Relaxed surfaces of Nb12SnGe3 (R-3c)

Miller indices refer to the conventional cell with roughly a = 14.7 Å, c = 9.0 Å. A slab's termination, or an adsorbate's site, needn't be the most stable one. Unless it was free, the lattice is the bulk crystal's, which may come from another functional.

A (40-41) slab (24 Ge, 96 Nb and 8 Sn atoms), relaxed in r2SCAN with the first 44 atoms held:
128
Lattice="14.669 0 0 7.3237 12.7099 0 0 0 26.7481" pbc="T T F"
Nb 9.172 0.013 11.834
Nb 6.472 1.502 11.849
Nb 10.136 4.739 11.766
Nb 5.445 6.388 11.831
Nb 12.889 6.365 11.814
Nb 10.049 7.964 11.796
Nb 17.407 7.962 11.849
Nb 13.756 1.629 11.902
Nb 17.42 4.831 11.868
Nb 13.738 11.129 11.864
Nb 21.048 11.08 11.884
Nb 9.161 12.653 11.933
Sn 7.334 4.239 12.598
Ge 14.669 4.239 12.598
Ge 10.996 10.594 12.598
Ge 18.331 10.594 12.598
Nb 11.931 0.515 13.347
Nb 11.918 3.646 13.329
Nb 15.582 6.848 13.294
Nb 8.197 6.975 13.347
Nb 12.831 8.534 13.264
Nb 8.255 10.058 13.332
Nb 15.614 10.108 13.312
Nb 4.62 0.513 13.4
Nb 1.78 2.113 13.382
Nb 9.224 2.09 13.366
Nb 4.533 3.738 13.431
Nb 5.497 8.464 13.362
Ge 0.003 0.002 14.096
Ge 7.337 0.002 14.096
Ge 3.665 6.357 14.096
Sn 10.999 6.357 14.096
Nb 16.501 4.249 14.83
Nb 13.801 5.738 14.845
Nb 17.465 8.975 14.762
Nb 12.774 10.623 14.827
Nb 20.218 10.6 14.81
Nb 10.068 12.198 14.845
Nb 17.378 12.2 14.792
Nb 6.384 2.605 14.88
Nb 13.743 2.655 14.861
Nb 9.167 4.179 14.929
Nb 6.416 5.865 14.898
Nb 10.08 9.067 14.864
Nb 12.031 5.079 7.593
Nb 9.345 6.133 7.605
Nb 11.617 7.911 7.601
Sn 18.329 10.592 8.14
Ge 7.391 4.301 8.318
Ge 14.578 4.284 8.324
Ge 11.024 10.519 8.33
Nb 2.785 0.713 8.902
Nb 10.204 3.791 8.936
Nb 13.647 6.961 8.947
Nb 9.162 8.361 8.925
Nb 9.965 0.674 9.004
Nb 5.472 1.864 8.973
Nb 12.725 2.034 8.965
Nb 2.929 3.787 8.966
Nb 6.273 7.009 8.981
Nb 16.434 8.314 8.991
Nb 6.561 9.94 8.97
Nb 13.929 10.095 8.976
Sn 7.348 12.703 9.576
Ge 18.311 6.376 9.738
Ge 14.672 12.666 9.735
Ge 11.02 6.373 9.769
Nb 5.454 4.233 10.225
Nb 8.293 2.582 10.269
Nb 15.641 2.724 10.303
Nb 8.269 5.944 10.319
Nb 15.579 5.886 10.327
Nb 12.012 8.969 10.347
Nb 16.435 10.49 10.347
Nb 11.866 12.206 10.313
Nb 12.765 4.195 10.36
Nb 19.357 9.001 10.362
Nb 9.163 10.502 10.374
Nb 19.151 12.287 10.367
Sn 3.677 2.134 11.201
Ge 10.998 2.116 11.172
Ge 7.323 8.469 11.177
Ge 14.677 8.483 11.175
Ge 7.346 8.488 15.546
Sn 14.669 8.474 15.548
Ge 3.637 2.103 15.553
Ge 11.008 2.112 15.556
Nb 12.8 0.074 16.32
Nb 4.638 7.914 16.349
Nb 5.449 0.019 16.375
Nb 0.942 1.634 16.408
Nb 8.293 1.602 16.361
Nb 4.597 4.701 16.36
Nb 11.958 4.707 16.415
Nb 9.082 6.344 16.41
Nb 16.508 6.353 16.376
Nb 11.907 8.012 16.438
Nb 8.229 11.077 16.382
Nb 15.551 11.146 16.36
Ge 7.308 4.216 16.942
Ge 14.692 4.249 16.945
Ge 10.997 10.619 16.938
Sn 18.327 10.577 17.115
Nb 10.16 0.551 17.749
Nb 6.405 9.894 17.741
Nb 2.87 0.473 17.813
Nb 5.496 2.237 17.805
Nb 12.822 2.297 17.779
Nb 9.941 3.611 17.809
Nb 2.65 3.652 17.799
Nb 6.529 6.798 17.791
Nb 16.502 8.447 17.836
Nb 9.153 8.632 17.793
Nb 13.61 10.031 17.837
Nb 13.892 6.813 17.863
Ge 7.348 0.018 18.431
Ge 3.686 6.346 18.426
Ge 10.975 6.351 18.46
Sn 21.851 12.663 18.711
Nb 7.894 2.683 19.127
Nb 15.273 2.764 19.149
Nb 5.678 4.48 19.125
Nb 13.003 4.503 19.111
Nb 8.355 5.535 19.121
Nb 15.749 5.534 19.131
Nb 11.63 9.036 19.117
Nb 9.43 10.834 19.139
Nb 12.064 11.919 19.114

A (0001) slab (24 Ge, 96 Nb and 8 Sn atoms), relaxed in r2SCAN with the first 36 atoms held:
128
Lattice="14.6797 0 0 7.3399 12.713 0 0 0 26.7528" pbc="T T F"
Sn 0 0 11.88
Ge 7.34 0 11.88
Ge 3.67 6.357 11.88
Ge 11.01 6.357 11.88
Nb 4.578 0.546 12.628
Nb 9.208 2.076 12.592
Nb 4.534 3.701 12.592
Nb 11.918 3.692 12.628
Nb 15.648 6.798 12.628
Nb 8.278 6.936 12.592
Nb 5.523 8.475 12.628
Nb 12.742 8.475 12.628
Nb 15.648 10.153 12.628
Nb 11.873 0.536 12.665
Nb 1.868 2.162 12.665
Nb 8.278 10.014 12.665
Sn 7.34 4.238 13.376
Ge 14.68 4.238 13.376
Ge 11.01 10.594 13.376
Ge 18.35 10.594 13.376
Nb 1.937 0 14.125
Nb 9.156 0 14.125
Nb 13.711 1.678 14.125
Nb 2.762 4.783 14.125
Nb 12.812 6.313 14.088
Nb 10.102 7.93 14.125
Nb 17.486 7.939 14.088
Nb 6.371 11.035 14.125
Nb 13.741 11.174 14.088
Nb 6.401 1.539 14.161
Nb 10.146 4.774 14.161
Nb 5.472 6.4 14.161
Ge 3.67 2.119 14.873
Ge 11.01 2.119 14.873
Ge 7.34 8.475 14.873
Sn 14.68 8.475 14.873
Sn 7.355 12.707 7.39
Ge 14.658 12.694 7.724
Nb 2.989 0.535 8.277
Nb 10.35 0.541 8.278
Nb 5.297 2.216 8.262
Nb 12.757 2.339 8.299
Nb 2.601 3.423 8.316
Nb 10.087 3.358 8.269
Nb 14.052 6.874 8.279
Nb 6.716 7.032 8.305
Nb 16.358 8.713 8.269
Nb 9.022 8.765 8.335
Nb 6.269 9.864 8.314
Nb 13.645 9.885 8.254
Sn 7.34 4.23 8.786
Ge 14.681 4.254 9.034
Ge 11.041 10.602 9.047
Ge 18.32 10.592 9.05
Nb 12.776 0.083 9.587
Nb 1.035 1.589 9.608
Nb 11.817 4.68 9.648
Nb 16.518 6.457 9.618
Nb 12.011 7.892 9.607
Nb 8.204 11.025 9.606
Nb 15.533 11.06 9.619
Nb 5.462 0.091 9.65
Nb 8.396 1.521 9.654
Nb 4.441 4.666 9.652
Nb 9.17 6.538 9.664
Nb 4.709 7.909 9.65
Ge 3.637 2.104 10.498
Ge 11.038 2.086 10.498
Ge 7.35 8.517 10.517
Sn 14.674 8.473 10.539
Nb 6.374 5.92 11.039
Nb 6.352 2.563 11.063
Nb 13.725 2.647 11.08
Nb 9.282 4.235 11.063
Nb 16.556 4.252 11.105
Nb 13.715 5.808 11.118
Nb 10.097 8.961 11.102
Nb 17.471 8.964 11.134
Nb 12.856 10.633 11.141
Nb 20.198 10.572 11.086
Nb 10.109 12.203 11.108
Nb 17.405 12.213 11.123
Nb 15.642 2.658 15.591
Nb 9.16 10.542 15.621
Nb 11.951 12.22 15.649
Nb 19.242 12.216 15.612
Nb 8.299 2.552 15.67
Nb 12.811 4.229 15.65
Nb 5.403 4.253 15.698
Nb 15.609 5.83 15.656
Nb 8.307 5.923 15.698
Nb 11.918 8.986 15.679
Nb 19.297 8.984 15.661
Nb 16.504 10.613 15.659
Sn 14.675 0.002 16.234
Ge 11.06 6.366 16.241
Ge 18.319 6.387 16.24
Ge 14.667 12.68 16.261
Nb 9.984 0.547 17.087
Nb 2.673 0.554 17.118
Nb 5.522 1.97 17.126
Nb 12.871 2.04 17.144
Nb 2.81 3.801 17.091
Nb 10.223 3.798 17.104
Nb 6.264 6.965 17.101
Nb 9.208 8.339 17.095
Nb 6.516 10.113 17.144
Nb 13.662 6.897 17.163
Nb 16.561 8.367 17.15
Nb 13.836 10.159 17.162
Ge 14.69 4.187 17.707
Ge 10.981 10.616 17.723
Ge 18.367 10.627 17.718
Sn 7.34 4.226 17.951
Nb 16.659 6.12 18.433
Nb 11.669 7.961 18.417
Nb 18.957 7.969 18.408
Nb 8.066 1.415 18.511
Nb 15.439 1.578 18.526
Nb 4.563 5.028 18.475
Nb 12.079 4.997 18.451
Nb 9.484 6.17 18.467
Nb 8.381 11.373 18.502
Nb 15.713 11.363 18.452
Nb 12.964 12.472 18.461
Nb 20.251 12.516 18.509
Ge 3.615 2.147 19.029
Ge 11.005 2.075 19.029

A (13-41) slab (24 Ge, 96 Nb and 8 Sn atoms), relaxed in r2SCAN with the first 44 atoms held:
128
Lattice="10.3763 0 0 -5.173 16.4028 0 0 0 27.9246" pbc="T T F"
Nb 6.491 9.017 11.89
Nb 3.911 9.089 11.912
Nb -1.306 8.991 11.961
Nb 1.303 9.071 11.998
Nb 7.854 2.077 12.248
Nb 2.531 2.045 12.298
Nb -0.059 6.165 12.336
Nb 5.263 6.223 12.34
Ge 0 3.284 12.727
Sn 5.188 3.284 12.727
Ge -2.586 11.486 12.727
Ge 2.602 11.486 12.727
Nb 5.113 0.345 13.115
Nb 0.059 0.404 13.119
Nb 2.523 4.492 13.206
Nb 7.845 4.523 13.157
Nb 1.292 13.883 13.543
Nb 3.901 13.901 13.456
Nb -3.867 13.981 13.494
Nb -1.288 13.955 13.565
Nb 5.21 11.022 13.925
Nb 2.613 6.97 14.021
Nb 7.772 6.972 13.971
Nb -0.006 11.064 13.954
Ge 2.59 0.005 14.368
Sn 7.778 0.005 14.368
Ge 0.004 8.206 14.368
Ge 5.192 8.206 14.368
Nb -2.605 9.443 14.715
Nb 0.014 5.348 14.783
Nb 5.174 5.39 14.812
Nb 2.612 9.441 14.766
Nb 3.875 2.431 15.243
Nb 1.295 2.457 15.172
Nb 9.092 2.529 15.194
Nb 6.483 2.512 15.281
Nb -2.515 11.92 15.53
Nb 2.539 11.889 15.58
Nb -0.051 16.009 15.618
Nb 5.271 16.067 15.622
Ge 2.594 4.927 16.009
Ge 7.782 4.927 16.009
Ge 0.008 13.128 16.009
Sn 5.196 13.128 16.009
Nb 5.214 7.694 7.5
Nb 7.831 3.631 7.628
Sn -2.582 13.21 7.769
Ge 5.332 5.002 7.859
Ge -0.067 4.948 7.994
Ge 2.605 13.277 8.067
Nb -0.072 2.226 8.277
Nb 5.33 2.242 8.275
Nb 2.773 5.98 8.32
Nb 7.793 6.121 8.378
Nb -3.941 15.613 8.797
Nb -1.212 15.619 8.775
Nb 1.257 15.629 8.751
Nb 3.976 15.61 8.764
Nb 0.072 12.998 8.973
Nb 5.14 12.952 8.961
Nb 2.71 8.472 9.057
Nb 7.665 8.509 9.193
Sn 0.012 9.864 9.307
Ge 2.593 1.623 9.483
Ge 7.802 1.694 9.511
Ge 5.184 9.848 9.507
Nb -0.034 6.989 9.691
Nb 2.651 11.079 9.847
Nb 5.216 6.97 9.855
Nb -2.635 11.106 9.878
Nb 3.897 4.056 10.103
Nb 1.276 4.017 10.258
Nb -1.299 4.115 10.327
Nb 6.522 4.125 10.251
Nb -0.026 1.242 10.606
Nb 5.224 1.188 10.575
Nb -2.572 13.513 10.703
Nb 2.598 13.521 10.748
Sn 2.565 6.533 11.141
Ge 5.199 14.747 11.135
Ge 7.816 6.538 11.151
Ge 0.018 14.737 11.154
Nb 0.009 11.934 11.438
Nb 5.199 11.934 11.423
Nb 2.597 16.012 11.45
Nb -2.568 16.02 11.487
Nb 5.177 10.22 16.439
Nb 0.045 10.256 16.44
Nb 2.551 14.348 16.42
Nb -2.541 14.358 16.421
Nb -1.29 7.35 16.793
Nb 3.869 7.41 16.831
Nb 6.474 7.344 16.876
Nb 1.303 7.435 16.871
Nb 2.551 0.411 17.247
Nb 7.797 0.41 17.264
Nb -0.001 4.499 17.312
Nb 5.167 4.475 17.3
Ge -0.015 1.676 17.527
Ge 2.612 9.858 17.509
Ge 5.187 1.665 17.555
Sn -2.568 9.88 17.721
Nb 0.013 15.179 18.049
Nb 2.58 2.895 18.12
Nb 7.796 2.893 18.128
Nb 5.201 15.155 18.276
Nb 3.882 12.247 18.437
Nb 1.3 12.298 18.402
Nb -1.26 12.443 18.392
Nb 6.472 12.365 18.465
Nb 2.583 5.409 18.745
Nb 7.681 5.414 18.78
Nb 4.992 9.374 18.921
Nb 0.232 9.452 18.902
Ge 2.567 14.751 19.202
Ge 5.07 6.538 19.285
Ge -2.573 14.738 19.251
Nb 7.553 7.714 19.495
Nb 0.031 3.421 19.615
Nb 5.115 3.453 19.622
Sn -0.044 6.567 19.569
Nb 2.621 7.99 19.572
Nb 1.229 0.758 19.84
Nb 9.123 0.764 19.826
Nb 3.979 0.721 19.873
Nb 6.376 0.757 19.892
Nb 2.612 10.443 20.159
Nb -0.006 14.251 20.324

A (32-51) slab (24 Ge, 96 Nb and 8 Sn atoms), relaxed in r2SCAN with the first 62 atoms held:
128
Lattice="8.9884 0 0 2.9815 22.4041 0 0 0 27.226" pbc="T T F"
Nb 8.225 1.005 11.215
Nb 0.748 3.81 11.187
Nb 5.201 12.26 11.201
Nb 6.68 14.997 11.167
Nb 2.274 13.164 11.514
Nb 9.708 18.793 11.489
Nb 5.261 2.016 11.612
Nb 3.706 7.645 11.588
Ge 2.99 10.404 11.551
Sn 7.484 10.404 11.551
Ge 4.481 21.606 11.551
Ge 8.975 21.606 11.551
Nb 8.289 5.812 11.935
Nb 9.768 8.549 11.901
Nb 5.233 16.999 11.915
Nb 6.744 19.804 11.887
Nb 2.321 16.194 12.533
Nb 5.222 4.955 12.631
Nb 3.786 19.035 12.567
Nb 6.737 7.77 12.688
Nb 3.73 0.41 12.931
Ge 2.995 3.202 12.938
Ge 7.489 3.202 12.938
Nb 2.259 5.995 12.945
Ge 4.485 14.404 12.938
Sn 8.98 14.404 12.938
Nb 8.145 17.25 12.899
Nb 9.814 11.559 12.977
Nb 0.767 1.45 13.244
Nb 11.222 21.039 13.188
Nb 5.184 9.774 13.309
Nb 6.65 12.615 13.343
Nb 6.688 0.593 13.941
Nb 2.226 9.005 13.989
Nb 3.738 11.809 13.961
Nb 8.192 20.26 13.975
Nb 0.728 4.389 14.263
Ge 4.49 7.202 14.325
Ge 8.984 7.202 14.325
Ge 5.981 18.404 14.325
Sn 10.475 18.404 14.325
Nb 5.265 21.163 14.288
Nb 8.252 10.015 14.386
Nb 6.696 15.645 14.361
Nb 5.242 2.595 14.689
Nb 6.753 5.4 14.661
Nb 2.291 13.811 14.709
Nb 3.77 16.548 14.675
Nb 2.33 1.789 15.307
Nb 3.795 4.631 15.341
Nb 8.212 12.955 15.405
Nb 9.727 15.77 15.462
Sn 0 0 15.712
Ge 4.494 0 15.712
Nb 8.154 2.845 15.673
Nb 6.721 8.41 15.705
Ge 1.491 11.202 15.712
Ge 5.985 11.202 15.712
Nb 5.249 13.994 15.719
Nb 3.816 19.559 15.75
Nb 2.243 6.635 15.962
Nb 3.757 9.45 16.018
Sn 5.882 20.774 7.386
Nb 6.872 18.088 7.66
Ge 10.588 20.759 7.714
Nb 3.535 18.867 7.814
Nb 2.305 16.152 8.037
Nb 7.951 15.517 8.478
Nb 9.75 18.129 8.543
Nb 3.771 22.13 8.81
Sn 4.559 2.477 8.851
Nb 6.735 11.056 8.925
Ge 10.423 13.624 8.913
Ge 5.843 13.652 8.88
Nb 5.261 16.567 8.866
Ge 8.885 2.247 8.975
Nb 6.689 0.508 9.092
Nb 8.265 20.184 9.135
Nb 3.558 11.745 9.181
Nb 2.404 8.936 9.374
Nb 5.154 19.361 9.822
Nb 8.193 8.174 9.876
Nb 9.84 10.849 9.86
Nb 6.723 22.199 9.884
Sn 5.918 6.378 10.117
Nb 3.7 14.864 10.147
Nb 6.922 3.618 10.187
Nb 5.224 9.344 10.189
Ge 1.471 6.428 10.298
Nb 8.171 12.983 10.333
Ge 2.98 17.645 10.263
Ge 7.462 17.616 10.261
Nb 11.306 20.431 10.253
Nb 9.688 15.862 10.406
Nb 2.206 1.786 10.499
Nb 3.509 4.603 10.54
Nb 8.166 17.756 16.08
Nb 9.71 20.661 16.18
Nb 9.688 8.655 16.607
Nb 8.293 5.793 16.66
Nb 5.309 16.985 16.805
Nb 6.739 19.848 16.765
Nb 5.197 6.616 16.894
Ge 6.007 3.978 16.982
Ge 7.496 15.147 16.975
Ge 3.014 15.195 16.979
Nb 6.667 1.124 17.114
Sn 1.571 4.004 17.182
Nb 3.672 12.348 17.184
Nb 11.274 17.99 17.197
Nb 8.237 10.694 17.327
Nb 3.95 2.048 17.431
Nb 5.234 21.946 17.398
Nb 9.799 13.377 17.583
Nb 5.491 9.821 17.908
Nb 0.633 1.384 18.01
Nb 6.669 12.642 18.036
Nb 2.2 10.488 18.168
Nb 11.484 20.974 18.16
Ge 9.021 19.116 18.345
Nb 8.154 21.807 18.271
Nb 9.739 16.181 18.402
Ge 4.596 19.149 18.373
Nb 5.261 14.763 18.64
Nb 7.026 17.182 18.807
Nb 3.624 16.655 19.233
Nb 2.611 14.003 19.352
Nb 8.074 14.655 19.559

A (02-21) slab (24 Ge, 96 Nb and 8 Sn atoms), relaxed in r2SCAN:
128
Lattice="14.669 0 0 0 14.6797 0 0 0 25.1848" pbc="T T F"
Nb 6.064 1.579 7.52
Nb 1.9 12.442 7.521
Nb 5.334 9.351 7.556
Nb 8.907 13.127 7.582
Sn 10.956 7.38 8.513
Sn 3.692 14.663 8.453
Ge 7.318 3.671 8.737
Ge 3.696 7.382 8.706
Ge 10.98 14.638 8.706
Nb 0.879 0.853 8.781
Nb 10.167 2.808 8.81
Ge 0.023 3.65 8.811
Nb 6.403 6.5 8.76
Nb 8.085 8.347 8.773
Nb 2.728 10.095 8.835
Ge 14.654 11.002 8.75
Ge 7.31 11.051 8.758
Nb 4.575 11.839 8.84
Nb 11.835 11.906 8.838
Nb 13.795 13.753 8.796
Nb 8.28 0.93 8.897
Nb 2.788 2.794 8.875
Nb 11.928 4.547 8.851
Nb 4.554 4.565 8.855
Nb 13.811 6.445 8.897
Nb 0.857 8.173 8.866
Nb 10.044 10.228 8.862
Nb 6.481 13.763 8.905
Nb 12.793 1.853 9.757
Nb 9.179 5.4 9.821
Nb 1.862 5.504 9.778
Nb 12.858 9.232 9.862
Nb 5.496 1.902 9.981
Nb 5.474 9.179 10.014
Nb 1.806 12.81 9.989
Nb 9.211 12.825 10.028
Nb 10.117 0.963 11.246
Nb 4.539 6.372 11.209
Nb 2.703 8.248 11.242
Nb 11.895 13.725 11.234
Nb 2.814 0.922 11.33
Nb 0.974 2.783 11.282
Nb 8.279 2.777 11.302
Ge 11.008 3.683 11.307
Nb 6.397 4.544 11.309
Nb 13.763 4.567 11.273
Nb 11.888 6.427 11.251
Nb 10.118 8.32 11.293
Nb 0.904 10.08 11.315
Nb 8.24 10.151 11.343
Nb 6.389 11.938 11.345
Nb 13.724 11.878 11.307
Nb 4.591 13.739 11.311
Ge 7.345 0.023 11.396
Sn 14.656 0.011 11.376
Ge 3.666 3.682 11.37
Sn 7.341 7.324 11.354
Ge 14.642 7.342 11.361
Ge 3.639 10.998 11.357
Ge 11.012 11.005 11.374
Nb 12.863 1.944 12.55
Nb 1.782 5.44 12.54
Nb 5.559 1.811 12.618
Nb 9.244 5.519 12.559
Nb 12.78 9.151 12.567
Nb 5.476 9.284 12.635
Nb 1.888 12.779 12.644
Nb 9.094 12.859 12.626
Ge 3.697 0.002 13.824
Nb 10.099 2.811 13.842
Ge 0.03 3.658 13.828
Ge 7.327 3.665 13.811
Nb 11.95 4.598 13.84
Sn 3.683 7.351 13.809
Ge 10.994 7.363 13.789
Ge 0.004 11.022 13.814
Sn 10.998 14.664 13.83
Nb 0.967 0.909 13.943
Nb 8.221 0.98 13.892
Nb 2.766 2.74 13.87
Nb 4.615 4.538 13.878
Nb 13.748 6.399 13.874
Nb 0.856 8.262 13.855
Nb 8.222 8.303 13.939
Nb 2.696 10.123 13.903
Nb 10.06 10.117 13.883
Ge 7.33 11.023 13.878
Nb 4.576 11.907 13.912
Nb 11.941 11.884 13.875
Nb 6.451 13.766 13.933
Nb 6.444 6.385 13.951
Nb 13.8 13.712 13.975
Nb 12.865 1.839 15.171
Nb 1.864 5.47 15.196
Nb 9.128 5.485 15.157
Nb 12.843 9.242 15.203
Nb 5.481 1.892 15.323
Nb 5.546 9.193 15.427
Nb 9.16 12.74 15.364
Nb 1.808 12.844 15.406
Nb 2.813 0.834 16.319
Nb 8.295 2.888 16.323
Nb 13.764 4.499 16.345
Nb 6.504 4.566 16.347
Nb 11.858 6.423 16.279
Nb 10.059 8.27 16.288
Nb 0.882 10.134 16.309
Nb 6.411 11.886 16.334
Nb 13.785 11.905 16.33
Nb 4.528 13.785 16.288
Nb 10.254 1.007 16.411
Nb 0.942 2.755 16.35
Ge 3.685 3.662 16.434
Ge 11.029 3.711 16.426
Nb 4.544 6.413 16.389
Nb 2.791 8.192 16.404
Nb 8.172 10.148 16.375
Ge 3.647 10.99 16.374
Ge 11.021 11.011 16.447
Nb 11.936 13.84 16.425
Ge 14.642 0.042 16.479
Ge 7.359 7.298 16.478
Sn 7.383 0.04 16.671
Sn 14.647 7.323 16.732
Nb 13.005 2.011 17.629
Nb 9.432 5.787 17.603
Nb 1.77 5.102 17.664
Nb 12.275 8.919 17.665
